Relaxed structures from a DFT study of these cases:
- F in place of one Si atom in the top plane of the Si-terminated CoSi2(111) surface
- F in place of one Si atom 1.5 Å below the Si-terminated CoSi2(111) surface
- F in place of one Si atom 4.5 Å below the Si-terminated CoSi2(111) surface
- F in place of one Si atom 6.1 Å below the Si-terminated CoSi2(111) surface

They can include metastable forms, forms that only their symmetry keeps from distorting, and reference structures, such as a clean host or a free molecule. Many lattices were held, and may come from another functional. Learned potentials proposed many of the starting structures, and made any amorphous part.

A slab (16 Co, 1 F and 31 Si atoms), relaxed in rev-vdW-DF2 with the first 12 atoms held:
48
Lattice="7.5604 0 0 -3.7802 6.5475 0 0 0 24.3" pbc="T T F"
Si 0 2.183 5.5
Si 3.78 2.183 5.5
Si -1.89 5.456 5.5
Si 1.89 5.456 5.5
Co 1.89 1.091 6.272
Co 5.67 1.091 6.272
Co 0 4.365 6.272
Co 3.78 4.365 6.272
Si 0 0 7.043
Si 3.78 0 7.043
Si -1.89 3.274 7.043
Si 1.89 3.274 7.043
Si 1.891 1.091 8.561
Si 5.67 1.091 8.561
Si 0 4.362 8.562
Si 3.781 4.362 8.565
Co 3.781 0 9.349
Co 0 0.002 9.365
Co -1.886 3.271 9.372
Co 1.887 3.271 9.372
Si 3.781 2.175 10.117
Si -1.881 5.459 10.114
Si 1.882 5.459 10.114
Si 0.001 2.181 10.154
Si 0 0.006 11.67
Si -1.88 3.261 11.682
Si 1.88 3.261 11.682
Si 0 6.54 11.656
Co 3.78 2.177 12.434
Co -1.9 5.458 12.423
Co 1.9 5.458 12.423
Co 0 2.164 12.492
Si 1.89 1.076 13.247
Si 5.67 1.076 13.247
Si 0 4.36 13.196
Si 3.781 4.379 13.221
Si 3.78 2.221 14.686
Si -1.879 5.426 14.728
Si 1.88 5.426 14.728
Si 0 2.112 14.803
Co 0 4.303 15.473
Co 1.95 1.049 15.569
Co 5.61 1.049 15.569
Co 3.781 4.331 15.55
Si -1.875 3.269 16.165
Si 1.876 3.269 16.165
Si 3.78 6.533 16.179
F 3.78 0.652 16.519

A slab (16 Co, 1 F and 31 Si atoms), relaxed in rev-vdW-DF2 with the first 12 atoms held:
48
Lattice="7.5604 0 0 -3.7802 6.5475 0 0 0 24.3" pbc="T T F"
Si 0 2.183 5.5
Si 3.78 2.183 5.5
Si -1.89 5.456 5.5
Si 1.89 5.456 5.5
Co 1.89 1.091 6.272
Co 5.67 1.091 6.272
Co 0 4.365 6.272
Co 3.78 4.365 6.272
Si 0 0 7.043
Si 3.78 0 7.043
Si -1.89 3.274 7.043
Si 1.89 3.274 7.043
Si 1.892 1.084 8.557
Si 5.671 1.092 8.567
Si -0.005 4.37 8.557
Si 3.788 4.369 8.554
Co 1.893 3.275 9.35
Co -1.891 3.291 9.378
Co -3.765 6.538 9.378
Co -0.01 6.542 9.374
Si 0 2.183 10.098
Si 3.784 2.182 10.106
Si 1.891 5.46 10.106
Si -1.885 5.46 10.209
Si 3.781 -0.001 11.677
Si -1.892 3.297 11.686
Si 1.904 3.281 11.661
Si -3.761 6.534 11.686
Co 0.001 2.183 12.398
Co 3.782 2.191 12.415
Co 1.899 5.452 12.415
Co -1.872 5.467 12.524
Si 5.676 1.094 13.152
Si 1.879 1.161 13.177
Si 0.055 4.321 13.177
Si 3.782 4.366 13.246
Si 0.013 2.19 14.728
Si 3.774 2.19 14.724
Si 1.894 5.446 14.724
F -1.512 5.674 14.753
Co 5.678 1.096 15.433
Co 1.896 1.097 15.521
Co 0.008 4.367 15.52
Co 3.75 4.347 15.555
Si 7.51 0.019 16.173
Si 5.662 3.22 16.172
Si 1.864 3.258 16.161
Si 3.905 0.072 16.327

A slab (16 Co, 1 F and 31 Si atoms), relaxed in rev-vdW-DF2 with the first 12 atoms held:
48
Lattice="7.5604 0 0 -3.7802 6.5475 0 0 0 24.3" pbc="T T F"
Si 0 2.183 5.5
Si 3.78 2.183 5.5
Si -1.89 5.456 5.5
Si 1.89 5.456 5.5
Co 1.89 1.091 6.272
Co 5.67 1.091 6.272
Co 0 4.365 6.272
Co 3.78 4.365 6.272
Si 0 0 7.043
Si 3.78 0 7.043
Si -1.89 3.274 7.043
Si 1.89 3.274 7.043
Si 1.89 1.084 8.557
Si 5.67 1.091 8.567
Si -0.006 4.369 8.556
Si 3.787 4.369 8.556
Co 1.89 3.274 9.35
Co -1.89 3.289 9.377
Co -3.767 6.54 9.377
Co -0.013 6.54 9.376
Si -0.001 2.182 10.103
Si 3.782 2.182 10.103
Si 1.89 5.458 10.103
Si -1.89 5.457 10.214
Si -1.889 3.291 11.684
Si 1.892 3.275 11.662
Si -3.765 6.54 11.684
Si -0.013 6.54 11.683
Co 0.004 2.185 12.409
Co 3.778 2.185 12.408
Co 1.891 5.453 12.409
Co -1.889 5.457 12.532
Si 1.891 1.136 13.2
Si 5.671 1.092 13.15
Si 0.038 4.343 13.202
Si 3.747 4.345 13.205
Si 0.013 2.19 14.724
Si 3.771 2.189 14.722
Si 1.892 5.445 14.722
F -1.865 5.482 14.796
Co 5.673 1.093 15.428
Co 1.893 1.097 15.532
Co 0.007 4.364 15.532
Co 3.777 4.363 15.532
Si 1.892 3.274 16.149
Si 7.481 0.046 16.225
Si 3.869 0.05 16.237
Si 5.671 3.184 16.22

A slab (16 Co, 1 F and 31 Si atoms), relaxed in rev-vdW-DF2 with the first 12 atoms held:
48
Lattice="7.5604 0 0 -3.7802 6.5475 0 0 0 24.3" pbc="T T F"
Si 0 2.183 5.5
Si 3.78 2.183 5.5
Si -1.89 5.456 5.5
Si 1.89 5.456 5.5
Co 1.89 1.091 6.272
Co 5.67 1.091 6.272
Co 0 4.365 6.272
Co 3.78 4.365 6.272
Si 0 0 7.043
Si 3.78 0 7.043
Si -1.89 3.274 7.043
Si 1.89 3.274 7.043
Si 1.891 1.084 8.552
Si 5.668 1.09 8.562
Si -0.006 4.37 8.552
Si 3.786 4.368 8.551
Co -1.893 3.293 9.387
Co 1.893 3.276 9.357
Co -3.765 6.536 9.387
Co -0.017 6.538 9.384
Si 0 2.182 10.082
Si 3.782 2.18 10.099
Si 1.888 5.459 10.099
Si -1.891 5.456 10.223
Si -1.894 3.298 11.689
Si 1.893 3.276 11.665
Si -3.762 6.533 11.689
Si -0.02 6.536 11.68
Co 0.011 2.19 12.382
Co 3.768 2.187 12.412
Co 1.887 5.444 12.413
Co -1.894 5.455 12.597
Si 5.673 1.093 13.08
Si 1.887 1.099 13.17
Si 0.004 4.36 13.172
Si 3.77 4.36 13.2
Si 0.03 2.199 14.684
Si 3.78 2.184 14.734
Si 1.892 5.454 14.735
Co 5.695 1.105 15.322
Co 1.913 1.041 15.432
Co -0.031 4.408 15.434
Co 3.821 4.388 15.473
Si 7.521 0.048 16.045
Si 5.692 3.215 16.045
Si 1.884 3.269 16.092
Si 3.862 0.047 16.255
F 4.007 0.132 17.883

A slab (16 Co, 1 F and 31 Si atoms), relaxed in rev-vdW-DF2 with the first 12 atoms held:
48
Lattice="7.5604 0 0 -3.7802 6.5475 0 0 0 24.3" pbc="T T F"
Si 0 2.183 5.5
Si 3.78 2.183 5.5
Si -1.89 5.456 5.5
Si 1.89 5.456 5.5
Co 1.89 1.091 6.272
Co 5.67 1.091 6.272
Co 0 4.365 6.272
Co 3.78 4.365 6.272
Si 0 0 7.043
Si 3.78 0 7.043
Si -1.89 3.274 7.043
Si 1.89 3.274 7.043
Si 1.894 1.084 8.549
Si 3.788 4.366 8.549
Si 5.654 1.101 8.553
Si 0.049 4.337 8.559
Co 7.493 0.039 9.309
Co 3.762 0.002 9.39
Co 1.935 3.248 9.375
Co 5.659 3.289 9.389
Si 0.007 2.215 10.135
Si -1.753 5.377 10.106
Si 1.866 5.434 10.135
Si 3.812 2.165 10.157
F -3.017 6.109 11.147
Si -1.77 3.195 11.726
Si 1.997 3.212 11.697
Si 0.129 6.483 11.726
Co 0.132 2.112 12.476
Co 3.89 2.12 12.474
Co 2.017 5.377 12.477
Co -1.705 5.35 12.602
Si 5.814 1.009 13.286
Si 0.154 4.276 13.269
Si 2.017 1.028 13.361
Si 3.899 4.288 13.361
Si 0.15 2.074 14.804
Si 3.925 2.1 14.805
Si 2.06 5.383 14.804
Si -1.738 5.369 14.86
Co 5.814 1.01 15.602
Co 0.173 4.266 15.556
Co 2.046 1.006 15.658
Co 3.933 4.275 15.658
Si -1.719 3.19 16.292
Si 2.037 3.19 16.304
Si 0.16 6.443 16.292
Si -3.642 6.47 16.34

A slab (16 Co, 1 F and 31 Si atoms), relaxed in rev-vdW-DF2 with the first 12 atoms held:
48
Lattice="7.5604 0 0 -3.7802 6.5475 0 0 0 24.3" pbc="T T F"
Si 0 2.183 5.5
Si 3.78 2.183 5.5
Si -1.89 5.456 5.5
Si 1.89 5.456 5.5
Co 1.89 1.091 6.272
Co 5.67 1.091 6.272
Co 0 4.365 6.272
Co 3.78 4.365 6.272
Si 0 0 7.043
Si 3.78 0 7.043
Si -1.89 3.274 7.043
Si 1.89 3.274 7.043
Si 1.881 1.086 8.557
Si 5.68 1.085 8.557
Si 0 4.365 8.567
Si 3.78 4.377 8.557
Co 0.001 0.001 9.378
Co 3.78 0.022 9.353
Co 1.909 3.263 9.352
Co 5.65 3.262 9.353
Si -0.001 2.242 10.092
Si 3.78 2.182 10.127
Si -1.839 5.426 10.092
Si 1.843 5.429 10.096
F 0.023 0.014 11.556
Si 1.89 3.273 11.682
Si 5.668 3.272 11.682
Si 0 6.546 11.682
Co -0.001 2.176 12.434
Co 3.778 2.18 12.446
Co -1.896 5.458 12.434
Co 1.894 5.458 12.435
Si -0.001 4.364 13.18
Si 1.908 1.101 13.303
Si 5.653 1.1 13.3
Si 3.779 4.344 13.3
Si -0.001 2.163 14.755
Si 3.78 2.182 14.782
Si -1.907 5.465 14.755
Si 1.907 5.466 14.756
Co 0 4.365 15.469
Co 1.892 1.092 15.597
Co 5.668 1.093 15.596
Co 3.781 4.362 15.596
Si -1.869 3.286 16.234
Si 1.87 3.285 16.233
Si 0 6.524 16.233
Si 3.78 6.547 16.298

A slab (16 Co, 1 F and 31 Si atoms), relaxed in rev-vdW-DF2 with the first 12 atoms held:
48
Lattice="7.5604 0 0 -3.7802 6.5475 0 0 0 24.3" pbc="T T F"
Si 0 2.183 5.5
Si 3.78 2.183 5.5
Si -1.89 5.456 5.5
Si 1.89 5.456 5.5
Co 1.89 1.091 6.272
Co 5.67 1.091 6.272
Co 0 4.365 6.272
Co 3.78 4.365 6.272
Si 0 0 7.043
Si 3.78 0 7.043
Si -1.89 3.274 7.043
Si 1.89 3.274 7.043
Si 5.671 1.119 8.532
Si -0.018 4.349 8.538
Si 3.797 4.35 8.538
Si 1.89 1.085 8.595
Co 0.008 0.002 9.373
Co 3.773 0.002 9.374
Co 1.89 3.257 9.371
Co 5.67 3.272 9.401
Si 0.004 2.178 10.14
Si 3.776 2.178 10.139
Si -1.89 5.457 10.138
F 1.891 5.512 10.244
Si 0.057 0.022 11.724
Si 3.722 0.022 11.725
Si 1.889 3.207 11.714
Si 5.67 3.264 11.711
Co 1.889 5.447 12.405
Co -0.017 2.181 12.472
Co 3.796 2.182 12.472
Co -1.891 5.427 12.472
Si 1.889 1.084 13.247
Si 5.67 1.07 13.246
Si 0.012 4.362 13.244
Si 3.767 4.362 13.244
Si 1.89 5.445 14.716
Si -0.002 2.172 14.787
Si 3.781 2.172 14.787
Si -1.89 5.445 14.787
Co 1.889 1.08 15.542
Co 5.67 1.068 15.541
Co 0.009 4.359 15.538
Co 3.771 4.359 15.538
Si 1.89 3.266 16.23
Si 5.67 3.262 16.223
Si 0.002 6.534 16.231
Si 3.778 6.534 16.231

A slab (16 Co, 1 F and 31 Si atoms), relaxed in rev-vdW-DF2 with the first 12 atoms held:
48
Lattice="7.5604 0 0 -3.7802 6.5475 0 0 0 24.3" pbc="T T F"
Si 0 2.183 5.5
Si 3.78 2.183 5.5
Si -1.89 5.456 5.5
Si 1.89 5.456 5.5
Co 1.89 1.091 6.272
Co 5.67 1.091 6.272
Co 0 4.365 6.272
Co 3.78 4.365 6.272
Si 0 0 7.043
Si 3.78 0 7.043
Si -1.89 3.274 7.043
Si 1.89 3.274 7.043
Si -0.063 4.326 8.486
Si 1.902 1.098 8.582
Si 5.706 1.147 8.562
Si 3.847 4.367 8.562
Co 0.013 0.007 9.366
Co 3.757 0.104 9.377
Co 1.969 3.201 9.377
Co -1.81 3.319 9.422
F 1.237 5.079 9.547
Si 0.046 2.161 10.141
Si 3.833 2.213 10.113
Si -1.885 5.505 10.141
Si 0.057 0.032 11.684
Si 3.828 0.058 11.727
Si -1.819 3.313 11.727
Si 1.965 3.284 11.727
Co 3.861 2.228 12.445
Co 1.956 5.493 12.405
Co 0.06 2.223 12.456
Co -1.824 5.486 12.456
Si 1.952 1.126 13.213
Si 5.739 1.12 13.217
Si 0.073 4.406 13.21
Si 3.841 4.407 13.216
Si 1.955 5.49 14.718
Si 0.065 2.214 14.767
Si 3.847 2.217 14.765
Si -1.826 5.491 14.767
Co 1.956 1.126 15.517
Co 5.734 1.116 15.513
Co 0.072 4.403 15.509
Co 3.837 4.403 15.512
Si 0.063 0.034 16.203
Si 3.844 0.032 16.196
Si -1.826 3.309 16.193
Si 1.952 3.309 16.196
